Relaxed crystal structures

Ga3PSe3 (Pc), relaxed in r2SCAN+rVV10:
{"group": "Pc", "cell": {"a": 6.665, "b": 7.725, "c": 6.647, "beta": 108.97}, "sites": [["Ga", "2a", 0, 0.3696, 0], ["Ga", "2a", 0.5308, 0.1321, 0.002], ["Ga", "2a", 0.5067, 0.6227, -0.0067], ["P", "2a", 0.3784, 0.3749, 0.1178], ["Se", "2a", 0.3649, 0.8797, 0.1132], ["Se", "2a", 0.8998, 0.1178, 0.1379], ["Se", "2a", 0.8913, 0.6456, 0.1106]]}

Al3PS3 (Pc), relaxed in r2SCAN+rVV10:
{"group": "Pc", "cell": {"a": 6.488, "b": 7.509, "c": 6.449, "beta": 108.82}, "sites": [["Al", "2a", 0, 0.3658, 0], ["Al", "2a", 0.5444, 0.124, -0.0041], ["Al", "2a", 0.5217, 0.6306, 0.0003], ["P", "2a", 0.3861, 0.3719, 0.1161], ["S", "2a", 0.3959, 0.882, 0.1186], ["S", "2a", 0.899, 0.1223, 0.1247], ["S", "2a", 0.8932, 0.6277, 0.1225]]}

Al3PS3 (Cm), relaxed in r2SCAN+rVV10:
{"group": "Cm", "cell": {"a": 12.462, "b": 3.715, "c": 6.509, "beta": 99.45}, "sites": [["Al", "2a", 0.743, 0, 0.257], ["Al", "2a", 0.5145, 0, 0.4912], ["Al", "2a", 0.2509, 0, 0.7565], ["P", "2a", 0.3224, 0, 0.4458], ["S", "2a", 0.5654, 0, 0.1867], ["S", "2a", 0.0663, 0, 0.7004], ["S", "2a", 0.8129, 0, 0.9465]]}

Al3PS3 (Pc), relaxed in r2SCAN+rVV10:
{"group": "Pc", "cell": {"a": 7.504, "b": 6.499, "c": 7.125, "beta": 121.27}, "sites": [["Al", "2a", 0.495, 0.0675, 0], ["Al", "2a", 0.2557, 0.6078, -0.0163], ["Al", "2a", 0.7553, 0.5852, -0.0182], ["P", "2a", 0.4452, 0.5912, 0.37], ["S", "2a", 0.1894, 0.0766, 0.3646], ["S", "2a", 0.7038, 0.0761, 0.3822], ["S", "2a", 0.9477, 0.5748, 0.3597]]}

Al3PS3 (Cc), relaxed in r2SCAN+rVV10:
{"group": "Cc", "cell": {"a": 7.543, "b": 15.028, "c": 6.458, "beta": 125.32}, "sites": [["Al", "4a", 0.0163, 0.1813, 0.0125], ["Al", "4a", 0.972, 0.4387, 0.9677], ["Al", "4a", 0.005, 0.6857, 0], ["P", "4a", 0.6324, 0.1843, 0.7449], ["S", "4a", 0.6212, 0.9403, 0.7392], ["S", "4a", 0.6182, 0.4408, 0.737], ["S", "4a", 0.6336, 0.6902, 0.7505]]}

Al3PS3 (R-3m), relaxed in r2SCAN+rVV10:
{"group": "R-3m", "cell": {"a": 7.08, "c": 17.609}, "sites": [["Al", "3a", 0, 0, 0], ["Al", "9d", 0.5, 0, 0.5], ["Al", "6c", 0, 0, 0.3664], ["P", "6c", 0, 0, 0.2346], ["S", "18h", 0.1591, 0.8409, 0.0826]]}
